Relaxed structures from a DFT study of the aqueous cleavage of the Si-Si bond of SiH2(OH)-SiH2BH3⁻ (a cluster model of boron-doped silicon) by water; 3 further explicit waters

They can include metastable forms and fragments. Learned potentials proposed many of the starting structures.

The reactants' complex (1 B, 16 H, 5 O and 2 Si atoms, charge -1, singlet), relaxed in B3LYP-D4 in a continuum of water:
24
pbc="F F F"
B -1.801 -0.103 1.657
Si -2.371 0.771 -0.08
Si -1.516 -0.245 -2.023
O 0.104 -0.671 -1.853
O 1.711 1.523 -1.585
O 1.608 1.488 1.167
O 0.53 -2.088 0.403
O 2.8 -0.961 1.514
H -0.626 0.191 1.896
H -2.519 0.291 2.58
H -1.898 -1.331 1.544
H -2.011 2.225 -0.218
H -3.853 0.767 -0.346
H -1.532 0.604 -3.249
H -2.292 -1.478 -2.365
H 2.472 -0.032 1.409
H 1.189 0.699 -1.753
H 2.605 1.327 -1.902
H 0.709 1.167 1.368
H 1.637 1.555 0.181
H 0.311 -1.209 -1.038
H -0.188 -1.723 0.958
H 1.362 -1.742 0.809
H 3.571 -1.024 0.93

The products' complex (1 B, 16 H, 5 O and 2 Si atoms, charge -1, singlet), relaxed in B3LYP-D4 in a continuum of water:
24
pbc="F F F"
B 0.776 2.134 0.804
Si 0.849 0.602 2.11
Si -2.05 0.778 -1.712
O -1.185 -0.623 -1.78
O -2.197 1.392 -0.19
O 1.473 -0.483 -1.699
O 1.649 -2.636 0.003
O -1.111 -2.551 0.222
H 1.722 2.898 1.014
H 0.813 1.736 -0.365
H -0.281 2.756 0.987
H 2.035 -0.316 1.986
H 0.899 1.022 3.553
H -3.425 0.444 -2.129
H -1.412 1.778 -2.602
H -0.184 -0.564 -1.815
H -0.316 -0.348 2.078
H 0.671 -2.675 0.146
H -1.253 -2.063 1.049
H 1.637 -1.243 -1.083
H 2.007 -2.297 0.838
H 1.532 0.311 -1.137
H -1.405 1.822 0.205
H -1.242 -1.874 -0.483

An intermediate (1 B, 16 H, 5 O and 2 Si atoms, charge -1, singlet), relaxed in B3LYP-D4 in a continuum of water:
24
pbc="F F F"
B 1.896 -0.468 1.361
Si 1.115 -1.595 -0.137
Si -0.853 -0.904 -1.263
O -1.962 -1.554 0.118
O 0.009 1.938 1.069
O 0.109 0.098 -2.535
O -1.999 0.528 1.688
O 0.33 2.418 -1.385
H 1.06 -0.348 2.263
H 2.204 0.65 0.92
H 2.919 -0.996 1.809
H 2.118 -1.858 -1.239
H 0.797 -2.998 0.333
H -1.401 -1.856 -2.282
H -1.658 0.343 -1.111
H -0.358 2.98 -1.773
H 0.067 2.159 0.043
H -0.846 1.375 1.299
H -1.895 0.262 2.615
H 0.945 -0.311 -2.804
H -1.663 -2.392 0.502
H 0.784 1.334 1.245
H -1.999 -0.336 1.148
H 0.279 1.53 -1.884
